Relaxed structures: V3Hf on amorphous HfO2

The learned potential PET-MAD made the oxide and the electrode by melting and quenching. DFT then relaxed the atoms toward forces of 0.1 eV/Å.

A periodic stack of oxide and electrode (Hf61O84V57), relaxed in r2SCAN:
202
Lattice="10.5 0 0 0 10.5 0 0 0 25.432" pbc="T T T"
Hf 1.05 1.144 0.276
Hf 0.258 8.485 0.529
Hf 8.088 0.921 0.607
O 7.803 5.018 0.664
O 9.926 10.29 0.711
O 1.999 9.901 0.93
O 9.644 2.229 0.95
O 6.285 1.936 1.143
O 1.871 7.543 1.48
O 10.276 4.883 1.576
O 4.497 9.223 1.635
O 2.523 5.072 1.726
O 5.598 4.44 1.865
O 7.043 7.156 1.855
O 7.472 9.912 1.968
O 1.476 2.093 2.183
O 9.955 7.579 2.155
Hf 10.29 3.202 2.714
Hf 1.096 6.055 2.686
O 4.162 1.027 2.808
Hf 7.281 5.241 2.789
Hf 2.661 8.897 2.833
Hf 5.41 2.717 2.942
O 8.315 3.542 2.985
Hf 5.719 10.087 3.08
Hf 8.357 8.252 3.172
Hf 2.531 1.692 3.765
O 1.644 10.348 3.771
O 6.54 1.335 3.877
O 0.907 4.364 3.984
O 8.273 6.439 4.145
O 1.759 7.443 4.121
O 4.239 9.016 4.143
O 9.785 1.882 4.152
O 6.382 3.981 4.29
O 3.944 3.088 4.366
O 6.742 8.917 4.437
O 9.398 9.24 4.561
Hf 7.917 2.566 4.973
O 4.981 5.995 4.979
Hf 10.447 0.296 5.22
O 1.62 1.906 5.555
Hf 5.181 7.835 5.558
O 9.099 4.12 5.768
Hf 4.884 4.236 5.847
O 8.275 0.751 5.895
Hf 0.914 3.892 6.142
Hf 1.35 7.66 6.293
O 0.374 5.876 6.384
Hf 8.739 6.08 6.431
Hf 7.967 9.28 6.44
O 1.371 9.743 6.388
O 2.907 4.574 6.511
O 7.017 7.279 6.462
O 3.362 7.748 6.505
O 6.623 3.094 6.604
O 9.614 8.016 6.817
O 5.582 9.282 7.117
Hf 1.862 1.202 7.56
V 8.851 3.393 7.632
V 9.109 1.132 7.69
V 0.036 9.66 7.936
V 3.282 6.172 8.008
Hf 3.587 9.116 8.216
V 3.08 3.723 8.372
V 6.029 0.091 8.495
V 0.536 5.619 8.512
Hf 6.45 7.522 8.547
Hf 6.209 2.853 8.626
V 9.319 7.695 8.789
V 0.429 3.215 8.913
V 1.452 7.647 9.414
V 8.092 9.944 9.417
V 3.961 1.257 9.507
V 5.001 5.151 9.48
Hf 8.418 5.18 9.551
V 0.529 0.564 9.773
V 3.848 7.216 10.282
Hf 8.755 2.077 10.435
V 2.327 5.112 10.387
V 1.739 2.377 10.7
V 10.024 9.304 10.749
V 4.157 3.28 10.909
Hf 5.508 9.419 10.861
V 10.437 6.736 10.996
V 8.022 7.855 11.139
V 6.329 6.458 11.241
V 6.008 1.593 11.338
V 0.188 4.281 11.301
Hf 2.332 9.472 11.298
V 6.606 3.864 11.509
V 3.415 1.314 12.133
V 4.427 5.354 12.145
V 8.702 5.774 12.471
V 2.11 6.776 12.475
Hf 8.154 10.417 12.653
V 0.481 1.113 12.795
V 4.255 7.729 12.903
V 9.255 3.261 12.979
V 10.249 8.427 13.012
Hf 2.255 3.838 13.27
V 6.585 7.969 13.502
V 4.951 3.115 13.627
Hf 5.124 10.42 13.724
V 6.944 2.255 13.806
V 6.853 5.236 13.753
V 0.289 5.719 13.756
Hf 2.205 9.084 14.319
V 2.675 1.354 14.424
V 8.678 7.465 14.56
V 4.712 5.732 14.706
V 10.149 9.937 14.719
V 8.738 1.674 15.034
V 9.124 4.565 15.053
V 0.53 2.443 15.159
V 2.48 6.328 15.213
V 4.738 8.184 15.428
V 7.446 9.805 15.436
V 0.188 7.514 15.903
V 5.598 1.227 15.986
V 6.915 7.025 16.04
Hf 3.446 3.496 16.117
Hf 6.57 3.982 16.191
V 0.906 4.589 16.376
V 3.137 0.593 16.557
V 9.301 3.01 17.123
V 8.701 8.611 17.094
Hf 10.329 0.312 17.167
Hf 2.32 8.608 17.244
V 7.518 1.497 17.342
Hf 9.076 5.856 17.5
Hf 4.678 6.325 17.514
O 6.884 5.494 17.727
Hf 5.666 9.463 17.699
V 1.7 5.9 17.871
O 3.117 1.969 18.216
O 9.161 3.919 18.898
Hf 3.605 3.724 19.01
O 10.405 6.215 19.222
O 5.404 7.53 19.179
O 7.392 1.778 19.321
Hf 7.146 3.957 19.306
O 8.573 8.475 19.25
O 10.413 10.498 19.275
Hf 2.023 0.654 19.414
Hf 0.082 8.162 19.438
O 1.958 8.963 19.382
O 6.522 9.876 19.585
O 4.023 10.282 19.562
O 5.303 3.261 19.925
Hf 0.364 4.331 19.884
O 2.414 4.975 20.022
Hf 8.464 0.128 20.065
Hf 3.758 8.312 20.077
Hf 5.446 1.153 20.186
O 1.171 2.477 20.306
O 7.259 5.827 20.426
Hf 6.968 7.864 20.512
O 1.721 0.159 21.41
O 7.713 3.583 21.39
O 9.418 1.224 21.546
O 4.066 1.566 21.56
O 0.126 8.062 21.601
O 8.063 9.238 21.626
O 2.812 7.492 21.718
O 5.199 8.71 21.671
O 6.737 0.862 21.753
O 0.523 5.322 21.784
O 4.707 5.623 21.885
Hf 2.579 5.259 22.053
Hf 0.75 1.828 22.275
Hf 6.712 5.132 22.335
O 6.853 7.221 22.595
Hf 1.59 9.092 22.641
Hf 8.008 2.176 22.783
O 2.454 3.358 22.788
Hf 6.678 9.667 23.054
Hf 10.059 6.63 23.169
Hf 4.612 7.25 23.234
O 9.892 2.932 23.308
O 5.976 3.244 23.269
Hf 4.178 2.175 23.42
O 8.477 5.346 23.558
O 0.831 0.376 23.748
O 3.308 8.843 23.819
O 3.085 6.013 23.916
O 5.24 0.455 23.969
O 0.81 8.001 24.104
O 7.947 0.295 24.153
O 5.848 5.704 24.388
O 0.494 5.475 24.495
O 5.824 8.431 24.614
O 7.875 2.791 24.783
O 8.99 7.695 24.838
O 3.027 1.204 24.891
O 4.133 3.568 25.084
Hf 9.622 4.039 25.085
O 1.118 3.13 25.21
Hf 2.425 4.627 25.287
Hf 7.246 6.92 25.296
Hf 3.989 9.972 25.266
Hf 6.155 3.8 25.398

A periodic stack of oxide and electrode (Hf61O84V57), relaxed in r2SCAN:
202
Lattice="10.5 0 0 0 10.5 0 0 0 25.1678" pbc="T T T"
O 6.894 0.872 0.038
Hf 3.018 2.261 0.093
O 1.38 6.317 0.091
O 6.223 4.902 0.337
O 8.46 3.447 0.444
O 3.69 4.294 0.407
Hf 6.544 2.898 0.707
O 9.711 5.612 1.049
O 6.788 8.934 1.095
Hf 5.383 10.469 1.135
O 9.403 8.595 1.201
O 4.102 8.937 1.22
O 1.493 8.614 1.293
O 2.179 0.676 1.422
O 4.708 1.932 1.383
Hf 10.301 3.699 1.556
Hf 5.564 6.803 1.559
Hf 0.154 10.292 1.575
O 1.98 3.124 1.828
O 3.373 6.739 1.944
Hf 0.34 6.996 1.985
O 7.502 6.281 2.088
O 10.119 1.74 2.151
Hf 3.229 4.744 2.418
O 6.775 2.908 2.742
O 0.899 5.102 2.8
O 5.23 5.17 2.829
O 6.257 0.212 2.915
Hf 7.837 8.597 2.882
Hf 2.915 9.009 2.914
O 9.226 10.21 3.216
Hf 2.249 1.612 3.254
O 5.947 7.852 3.3
O 9.117 3.806 3.491
O 9.547 7.558 3.537
O 1.26 10.22 3.509
Hf 7.176 4.82 3.619
O 3.774 0.376 3.812
O 3.756 3.035 3.761
O 1.512 7.714 3.757
Hf 5.567 1.775 4.023
Hf 9.274 1.677 4.072
O 0.728 2.329 4.408
O 2.712 5.275 4.413
O 3.921 8.534 4.674
Hf 10.467 8.966 4.749
Hf 0.774 4.33 4.839
O 7.635 8.992 4.925
O 6.083 3.714 5.112
O 7.488 6.15 5.112
O 7.444 1.447 5.161
Hf 5.91 7.891 5.372
Hf 2.663 7.09 5.519
Hf 4.104 4.272 5.606
O 4.694 6.232 5.601
O 9.859 0.322 5.662
O 4.61 1.806 6.027
O 0.764 6.059 5.962
O 9.684 3.953 6.146
O 1.705 9.082 6.06
Hf 3.626 10.235 6.14
O 2.142 3.691 6.343
Hf 9.154 6.048 6.351
O 9.615 8.125 6.404
O 5.686 9.792 6.458
Hf 7.886 10.365 6.532
Hf 6.439 2.781 7.149
Hf 0.824 0.332 7.36
O 6.317 7.368 7.409
V 4.437 6.351 7.623
Hf 3.1 2.373 7.746
Hf 1.654 5.409 7.87
Hf 9.618 3.046 8.076
V 2.126 8.368 8.076
V 4.921 8.602 8.222
V 10.108 8.12 8.278
V 5.625 0.216 8.372
V 6.966 5.797 8.384
V 4.864 4.473 8.765
V 3.101 10.386 9.032
V 9.35 5.896 9.069
V 7.629 1.081 9.182
Hf 7.585 8.508 9.429
V 10.142 10.102 9.678
V 3.413 7.246 9.793
V 1.226 1.613 9.919
V 5.078 2.283 9.922
V 7.485 3.722 9.89
V 0.86 7.022 10.204
Hf 2.752 4.316 10.391
V 5.725 6.415 10.428
V 10.36 4.096 10.457
V 9.25 1.832 10.838
V 1.91 9.256 10.959
V 8.143 6.034 11.084
Hf 5.032 9.691 11.065
V 2.853 1.369 11.373
V 5.557 4.153 11.528
V 9.643 8.232 11.491
V 8.138 10.209 11.626
V 6.676 1.718 11.693
V 3.643 7.149 11.934
V 0.364 5.607 12.139
V 0.463 0.031 12.329
V 7.054 8.043 12.28
V 0.698 2.808 12.355
Hf 8.427 3.848 12.775
V 4.387 1.844 12.93
Hf 3.205 4.606 13.139
V 6.326 5.884 13.125
V 8.947 1.032 13.416
Hf 1.232 7.922 13.405
V 8.995 6.552 13.561
V 3.163 10.106 13.803
Hf 6.242 10.301 13.908
V 9.01 9.064 14.004
V 5.807 3.667 14.135
V 4.381 7.958 14.11
V 2.009 1.917 14.217
V 0.483 4.602 14.436
V 9.779 2.57 14.814
V 6.937 7.562 14.888
V 0.513 10.232 14.964
V 7.156 2.329 15.138
V 2.263 6.113 15.19
V 4.935 5.775 15.283
V 4.479 1.597 15.429
V 7.83 5.011 15.488
V 3.222 3.904 15.578
V 2.384 8.493 15.903
V 8.241 0.44 15.984
Hf 10.377 7.136 16.192
V 0.766 1.782 16.44
V 8.163 8.524 16.64
Hf 5.06 9.399 16.61
V 2.558 0.303 16.762
V 6.05 4.215 16.971
V 6.129 6.821 17.051
Hf 0.913 4.417 17.172
Hf 8.772 2.731 17.546
Hf 10.176 9.985 17.64
Hf 3.587 6.101 17.816
Hf 3.665 2.846 17.903
O 10.404 6.126 18.169
O 7.42 7.472 18.317
O 7.263 3.77 18.571
Hf 8.383 5.681 18.646
O 2.895 0.879 18.697
O 5.398 9.567 18.704
Hf 1.022 1.915 19.177
Hf 7.394 9.361 19.195
O 1.867 3.849 19.356
O 9.533 2.33 19.494
O 3.025 6.524 19.846
O 9.39 10.19 19.841
Hf 4.468 0.399 19.917
O 4.476 2.575 19.887
Hf 1.024 5.855 19.931
Hf 5.83 4.225 20.006
O 6.705 0.498 20.363
O 9.617 5.246 20.362
O 7.192 5.641 20.49
Hf 8.395 1.484 20.903
O 7.991 8.294 20.919
O 3.245 9.53 20.899
O 0.889 7.591 21.076
O 2.1 1.701 21.171
O 7.156 3.051 21.23
Hf 2.946 3.49 21.289
Hf 9.957 8.938 21.46
Hf 3.196 7.611 21.598
O 4.657 4.563 21.699
O 1.421 4.815 21.693
O 5.12 7.494 21.831
O 4.553 0.959 21.92
Hf 8.48 4.573 21.851
O 0.394 0.041 22.242
O 9.611 2.848 22.168
Hf 6.931 7.588 22.53
Hf 2.758 0.21 22.651
O 8.223 0.815 22.851
O 6.998 5.446 23.076
Hf 6.069 0.988 23.21
O 9.154 8.549 23.186
O 2.941 6.231 23.264
O 2.943 3.51 23.385
O 9.633 5.341 23.429
O 2.67 8.807 23.377
O 6.472 9.432 23.389
Hf 10.276 1.528 23.535
Hf 1.183 4.977 23.714
Hf 4.76 4.881 23.805
O 5.703 2.915 23.941
O 1.721 1.227 24.027
O 4.227 0.612 24.371
O 7.561 7.381 24.561
Hf 8.156 9.408 24.709
O 0.556 3.33 24.776
O 4.795 6.822 24.788
O 9.707 0.319 25.044
Hf 8.134 5.567 24.993
Hf 2.929 7.591 25

A periodic stack of oxide and electrode (Hf61O84V57), relaxed in r2SCAN:
202
Lattice="10.5 0 0 0 10.5 0 0 0 25.3327" pbc="T T T"
O 9.254 6.669 0.149
Hf 0.513 10.085 0.113
Hf 0.66 3.15 0.168
O 7.077 8.518 0.169
O 4.255 8.803 0.195
O 4.715 3.334 0.255
O 2.315 0.23 0.522
O 8.991 0.389 0.468
O 6.813 5.176 0.615
Hf 4.762 5.253 0.795
O 3.007 6.468 0.862
Hf 3.414 1.791 0.996
Hf 7.812 3.41 1.029
O 5.27 0.633 1.176
Hf 0.639 6.655 1.26
Hf 7.62 6.997 1.383
O 9.746 2.661 1.741
O 1.8 2.863 1.875
O 5.484 6.952 1.924
Hf 3.76 8.129 2.085
O 0.256 10.219 2.187
O 9.636 7.553 2.424
O 1.785 8.111 2.366
Hf 8.983 0.628 2.503
O 7.222 2.097 2.468
O 0.327 5.201 2.651
O 4.787 4.644 2.825
O 8.064 4.665 2.755
O 3.91 1.797 3.009
O 7.383 9.964 2.968
Hf 5.722 0.776 3.234
O 4.444 9.592 3.275
O 7.45 7.152 3.431
Hf 0.44 3.241 3.602
Hf 0.717 8.981 3.843
O 3.751 7.128 3.937
Hf 9.329 6.14 3.995
O 9.24 1.944 4.087
Hf 5.684 6.184 4.075
Hf 3.958 3.408 4.215
Hf 7.717 3.368 4.407
O 2.098 4.205 4.441
O 9.504 9.931 4.464
O 5.831 2.486 4.602
O 0.688 7.077 4.642
O 9.653 4.313 4.845
Hf 7.595 8.999 4.859
O 2.182 9.728 4.944
O 0.942 1.73 5.123
O 6.069 10.44 5.144
O 6.922 5.032 5.214
Hf 2.376 6.126 5.215
O 5.882 7.823 5.309
Hf 4.212 8.981 5.261
O 4.338 5.062 5.53
O 8.752 7.395 5.504
O 3.656 2.347 5.983
Hf 9.629 1.036 6.082
O 7.822 2.13 6.23
O 3.132 7.633 6.392
Hf 2.274 0.867 6.521
Hf 5.662 1.658 6.731
O 4.145 10.4 6.721
O 8.355 9.749 6.827
V 5.936 5.101 7.25
O 0.529 0.281 7.444
Hf 3.132 3.942 7.392
Hf 8.531 7.542 7.512
V 0.17 4.791 8.031
Hf 8.242 2.882 8.206
Hf 2.543 7.05 8.268
V 0.574 2.213 8.629
Hf 4.483 9.874 8.727
V 7.257 9.957 8.743
V 5.686 3.741 8.846
V 9.55 9.972 8.774
V 5.99 7.261 9.03
V 3.311 1.94 9.28
V 7.897 5.446 9.309
V 10.311 6.98 9.389
Hf 1.606 10.027 9.648
V 4.24 5.572 9.704
V 6.093 1.449 9.798
V 1.99 4.493 9.838
V 10.057 4.125 10.204
V 8.027 8.015 10.165
V 9.442 1.417 10.359
V 1.48 6.843 10.832
V 3.985 8.003 10.816
V 1.578 2.328 11.013
V 7.66 3.22 10.96
V 6.362 6.014 11.086
V 10.045 8.856 11.167
V 6.053 9.058 11.26
Hf 4.444 3.46 11.534
V 8.048 10.437 11.462
Hf 3.828 0.442 11.565
V 9.039 5.996 11.607
V 3.446 6.139 12.168
V 0.553 0.521 12.289
V 2.24 8.867 12.345
V 1.596 4.605 12.352
V 6.213 1.625 12.567
V 10.106 3.502 12.8
V 8.001 7.892 12.82
V 8.543 1.804 13.286
V 5.529 6.748 13.282
Hf 0.449 7.167 13.31
V 2.441 2.345 13.421
Hf 7.217 4.468 13.351
V 4.834 8.879 13.749
V 7.196 10.118 13.81
V 9.871 9.832 13.898
V 4.305 0.578 14.412
V 2.04 9.951 14.41
Hf 4.25 4.339 14.531
V 3.073 7.071 14.535
V 0.328 1.764 14.67
V 9.188 5.984 14.651
V 7.083 7.401 15.125
Hf 1.226 4.54 15.218
Hf 6.299 2.195 15.399
V 8.896 3.578 15.544
V 8.769 1.029 15.774
V 8.918 8.715 15.796
V 6.113 9.757 15.964
V 6.602 4.873 16.193
V 5.341 7.141 16.212
Hf 1.078 7.506 16.232
V 3.425 9.202 16.211
Hf 2.655 2.131 16.285
V 3.602 5.827 16.723
Hf 0.596 10.333 16.821
V 0.049 2.593 17.056
V 4.652 0.836 17.212
Hf 9.115 5.798 17.358
V 4.866 3.618 17.608
V 7.54 0.07 17.716
V 7.631 8.2 17.794
Hf 7.625 2.916 18.076
O 0.597 6.401 18.132
Hf 1.595 4.657 18.392
O 3.621 2.179 18.527
Hf 5.165 8.957 18.506
O 3.585 5.016 18.596
O 0.569 10.349 18.888
O 8.753 7.093 19.038
O 0.635 2.807 19.059
Hf 0.163 8.299 19.153
Hf 1.913 1.183 19.423
Hf 5.233 5.911 19.36
O 7.388 1.167 19.541
O 5.881 3.505 19.581
O 8.726 3.702 19.725
Hf 5.191 1.44 19.878
O 4.425 7.701 20.015
Hf 7.638 9.809 20.386
O 1.592 4.528 20.511
O 1.854 8.85 20.536
O 5.567 9.953 20.557
O 6.82 5.755 20.746
O 0.223 6.917 20.715
O 9.529 9.075 20.885
O 3.405 0.784 20.996
Hf 8.702 6.743 21.028
Hf 10.361 3.329 21.051
Hf 7.247 3.606 21.206
O 4.286 5.529 21.337
Hf 3.728 9.188 21.276
O 1.067 1.695 21.416
O 6.042 2.015 21.807
O 7.312 8.124 21.84
O 8.956 4.86 21.901
O 8.803 2.258 22.101
Hf 2.548 4.929 22.133
Hf 0.67 8.451 22.179
Hf 5.774 6.4 22.544
O 3.471 3.118 22.558
O 2.048 6.868 22.755
O 0.658 4.149 22.892
O 6.254 4.344 22.878
O 9.723 7.18 22.931
O 4.62 8.225 22.901
Hf 2.327 1.363 23.001
O 2.263 9.69 22.984
Hf 5.284 2.746 23.534
O 7.258 10.241 23.533
O 9.855 9.631 23.622
O 7.475 6.418 23.65
Hf 8.184 8.368 23.744
Hf 8.682 1.221 23.849
Hf 9.597 5.325 23.828
O 4.359 0.862 23.908
O 4.419 5.953 24.153
O 0.34 1.386 24.253
Hf 3.112 7.606 24.31
O 6.993 2.103 24.732
O 2.406 2.601 24.71
O 9.116 3.529 24.759
Hf 5.646 10.132 24.881
O 1.191 8.166 25.091
O 0.742 5.135 25.199

A periodic stack of oxide and electrode (Hf61O84V57), relaxed in r2SCAN:
202
Lattice="10.5 0 0 0 10.5 0 0 0 25.559" pbc="T T T"
Hf 5.641 2.238 0.072
Hf 8.822 9.551 0.174
Hf 5.745 7.213 0.422
O 1.796 0.381 0.583
O 4.387 0.774 0.716
O 10.137 8.075 0.827
O 7.081 8.894 0.81
O 1.734 5.506 0.942
O 2.29 8.142 1.094
O 2.3 2.954 1.152
O 4.848 3.699 1.34
O 7.204 5.975 1.351
O 6.987 1.451 1.467
O 4.624 8.934 1.495
O 10.352 2.41 1.633
O 9.566 4.996 1.553
O 4.47 6.478 1.893
O 9.538 10.278 2.004
Hf 0.877 4.156 2.177
Hf 2.766 1.263 2.279
Hf 5.837 10.408 2.452
Hf 8.721 1.607 2.683
Hf 0.18 8.677 2.729
Hf 4.679 4.782 3.042
Hf 3.477 7.972 2.961
O 4.518 1.135 3.195
Hf 8.261 5.538 3.214
O 1.903 9.993 3.152
O 8.351 3.472 3.48
O 2.676 4.409 3.543
O 1.569 7.339 3.51
O 9.252 7.321 3.461
O 7.411 0.34 3.785
O 0.173 4.896 3.893
O 1.991 1.958 4.036
O 6.321 5.632 3.978
O 4.914 9.123 3.98
O 3.844 6.529 4.404
O 9.873 1.466 4.461
O 10.177 9.396 4.714
O 4.848 3.677 4.865
Hf 1.843 5.856 4.936
Hf 1.188 0.323 5.071
Hf 9.645 3.557 5.319
O 8.719 5.475 5.346
Hf 8.479 0.114 5.626
Hf 2.934 3.085 5.571
Hf 9.494 7.454 5.592
O 7.86 8.631 5.743
O 2.685 9.657 5.798
Hf 5.197 5.851 5.949
Hf 4.7 9.846 5.884
O 1.024 4.048 6.028
O 4.314 1.435 6.067
O 8.095 2.264 6.055
Hf 6.063 2.499 6.25
O 0.903 7.093 6.232
O 3.24 5.151 6.359
O 6.501 0.293 6.46
O 1.921 1.506 6.648
O 5.254 7.877 6.618
O 6.513 4.468 6.676
V 8.08 5.336 7.349
Hf 7.231 7.891 7.583
V 2.306 9.991 7.787
V 8.733 2.389 7.926
V 0.162 4.055 8.028
V 1.46 8.028 7.969
Hf 3.804 1.821 8.207
V 0.822 1.974 8.153
V 3.284 4.638 8.282
Hf 6.97 0.118 8.583
V 5.713 4.346 8.567
Hf 4.282 8.093 8.562
Hf 9.961 10.038 8.659
Hf 9.865 6.676 8.804
V 8.384 4.346 9.618
V 6.613 2.439 9.73
V 7.141 6.387 9.94
V 1.94 6.317 9.972
V 9.643 2.198 10.149
V 4.908 0.295 10.348
V 4.235 5.864 10.346
Hf 1.873 0.804 10.412
V 1.721 3.755 10.35
V 4.135 3.033 10.588
V 0.589 8.295 10.66
V 6.108 8.485 10.655
V 8.647 8.317 10.752
Hf 3.274 8.62 11.232
V 6.285 4.637 11.338
V 7.25 0.518 11.412
V 9.73 0.008 11.477
Hf 10.084 5.366 11.71
V 8.126 2.924 12.099
V 0.295 2.471 12.323
V 5.548 2.428 12.358
V 2.158 6.456 12.54
V 3.932 4.586 12.642
V 7.65 6.538 12.618
V 5.165 6.827 12.604
V 3.93 0.506 12.798
V 2.549 2.282 12.759
V 5.608 9.503 13.019
V 1.399 10.166 13
V 10.223 8.208 13.077
V 7.876 8.987 13.079
V 9.355 0.524 13.76
V 1.704 4.452 13.944
V 3.295 8.552 14.041
V 6.905 1.482 14.128
Hf 6.556 4.454 14.221
V 9.286 2.993 14.259
Hf 9.621 5.547 14.86
V 1.411 7.112 14.901
V 2.914 0.438 15.119
V 0.957 2.195 15.059
Hf 4.057 2.908 15.099
V 3.63 5.897 15.099
Hf 6.063 7.405 15.133
V 9.063 8.072 15.472
V 7.431 9.923 15.522
V 5.104 10.383 15.455
Hf 0.636 9.754 15.662
V 9.172 1.32 16.082
V 7.961 3.513 16.515
V 6.431 1.737 16.645
Hf 3.316 8.602 16.946
Hf 2.088 4.542 16.963
V 0.241 7.179 16.98
V 1.717 1.378 17.111
V 9.932 3.692 17.263
Hf 7.999 6.241 17.363
V 4.263 1.222 17.478
V 6.4 8.781 17.463
Hf 5.369 4.249 17.704
V 5.325 6.962 17.911
Hf 9.005 9.549 17.934
O 0.174 8.297 18.639
O 3.099 4.218 18.898
O 2.967 9.027 19
O 0.945 1.675 19.072
O 9.809 3.697 19.258
Hf 1.218 10.061 19.315
O 4.454 0.884 19.447
O 8.89 6.178 19.389
O 6.995 9.361 19.395
Hf 2.815 2.299 19.575
O 9.607 0.086 19.812
O 5.793 4.174 19.799
Hf 4.748 9.412 19.827
O 5.115 7.255 19.942
Hf 7.961 4.372 20.035
O 7.841 2.223 20.097
Hf 7.198 7.303 20.073
Hf 3.854 5.628 20.209
Hf 0.247 7.049 20.301
Hf 5.825 2.201 20.413
O 2.018 6.234 20.412
Hf 9.966 2.156 20.518
O 2.207 0.676 21.025
O 8.934 8.165 21.028
O 1.023 8.769 21.088
Hf 8.073 10.057 21.121
O 3.983 2.674 21.295
O 6.14 0.339 21.36
O 1.22 3.121 21.65
O 7.276 5.826 21.606
O 4.028 9.134 21.76
O 9.169 3.601 21.931
O 10.161 6.125 22.012
O 4.405 5.385 22.076
O 8.982 0.973 22.186
O 6.574 3.162 22.304
O 6.955 8.628 22.35
Hf 2.131 9.663 22.451
Hf 2.766 2.106 22.819
Hf 8.577 7.202 22.94
Hf 0.348 4.466 23.008
Hf 5.492 9.883 23.114
Hf 5.86 4.891 23.189
Hf 8.145 2.299 23.439
O 1.205 0.797 23.469
O 3.664 0.326 23.627
O 9.185 8.755 23.942
O 1.891 5.641 23.977
O 6.505 0.972 24.11
O 4.3 3.108 24.162
O 1.721 3.194 24.225
O 1.983 8.556 24.158
O 7.167 6.331 24.253
O 9.67 3.463 24.437
O 9.799 6.115 24.455
O 4.93 8.583 24.563
O 7.077 3.623 24.86
O 4.743 5.685 24.882
O 9.215 0.954 24.992
Hf 0.565 1.733 25.253
Hf 3.119 4.468 25.267
Hf 1.1 7.08 25.275
Hf 8.421 5.073 25.504
Hf 3.306 9.563 25.517
